Relaxed surfaces of Pd2Co3Ni (Pm)

Miller indices refer to the conventional cell with roughly a = 4.5 Å, b = 4.2 Å, c = 4.5 Å, beta = 120.0°. A slab's termination, or an adsorbate's site, needn't be the most stable one. Unless it was free, the lattice is the bulk crystal's, which may come from another functional.

A (010) slab (9 Co, 3 Ni and 6 Pd atoms, net moment 21 μB), relaxed in RPBE with the first 9 atoms held:
18
Lattice="4.5045 0 0 2.2366 4.0575 0 0 0 24.8719" pbc="T T F"
Pd 2.934 0.01 5.809
Co 5.245 1.449 6.016
Ni 2.969 2.641 5.953
Co 2.245 1.413 7.968
Co 4.476 2.63 7.974
Pd 2.283 4.049 8.028
Pd 2.88 0.006 10.127
Co 5.211 1.448 10.127
Ni 2.947 2.636 10.127
Co 2.218 1.439 12.244
Co 4.459 2.6 12.246
Pd 2.296 4.045 12.242
Pd 2.895 0.004 14.351
Co 5.188 1.418 14.394
Ni 2.924 2.664 14.389
Co 2.185 1.409 16.386
Co 4.427 2.608 16.382
Pd 6.727 4.036 16.574
